Relaxed crystal structures

HfPd2Zn (Fm-3m), relaxed in r2SCAN:
{"group": "Fm-3m", "cell": {"a": 6.351}, "sites": [["Pd", "8c", 0.25, 0.25, 0.25], ["Hf", "4a", 0, 0, 0], ["Zn", "4b", 0.5, 0.5, 0.5]]}

Ni2HfSn (Fm-3m), relaxed in r2SCAN:
{"group": "Fm-3m", "cell": {"a": 6.227}, "sites": [["Ni", "8c", 0.25, 0.25, 0.25], ["Hf", "4a", 0, 0, 0], ["Sn", "4b", 0.5, 0.5, 0.5]]}

HfPd2Cd (Fm-3m), relaxed in r2SCAN:
{"group": "Fm-3m", "cell": {"a": 6.516}, "sites": [["Pd", "8c", 0.25, 0.25, 0.25], ["Hf", "4a", 0, 0, 0], ["Cd", "4b", 0.5, 0.5, 0.5]]}

HfNi2Zn (Fm-3m), relaxed in r2SCAN:
{"group": "Fm-3m", "cell": {"a": 6.009}, "sites": [["Ni", "8c", 0.25, 0.25, 0.25], ["Hf", "4a", 0, 0, 0], ["Zn", "4b", 0.5, 0.5, 0.5]]}

HfPt2Zn (Fm-3m), relaxed in r2SCAN:
{"group": "Fm-3m", "cell": {"a": 6.389}, "sites": [["Pt", "8c", 0.25, 0.25, 0.25], ["Hf", "4a", 0, 0, 0], ["Zn", "4b", 0.5, 0.5, 0.5]]}

MgHfPt2 (Fm-3m), relaxed in r2SCAN:
{"group": "Fm-3m", "cell": {"a": 6.479}, "sites": [["Pt", "8c", 0.25, 0.25, 0.25], ["Hf", "4a", 0, 0, 0], ["Mg", "4b", 0.5, 0.5, 0.5]]}

Rh2HfSn (Fm-3m), relaxed in r2SCAN:
{"group": "Fm-3m", "cell": {"a": 6.454}, "sites": [["Rh", "8c", 0.25, 0.25, 0.25], ["Hf", "4a", 0, 0, 0], ["Sn", "4b", 0.5, 0.5, 0.5]]}

Rh2HfGa (Fm-3m), relaxed in r2SCAN:
{"group": "Fm-3m", "cell": {"a": 6.26}, "sites": [["Rh", "8c", 0.25, 0.25, 0.25], ["Hf", "4a", 0, 0, 0], ["Ga", "4b", 0.5, 0.5, 0.5]]}

Hf2RuPt (Fm-3m), relaxed in r2SCAN:
{"group": "Fm-3m", "cell": {"a": 6.55}, "sites": [["Hf", "8c", 0.25, 0.25, 0.25], ["Ru", "4a", 0, 0, 0], ["Pt", "4b", 0.5, 0.5, 0.5]]}
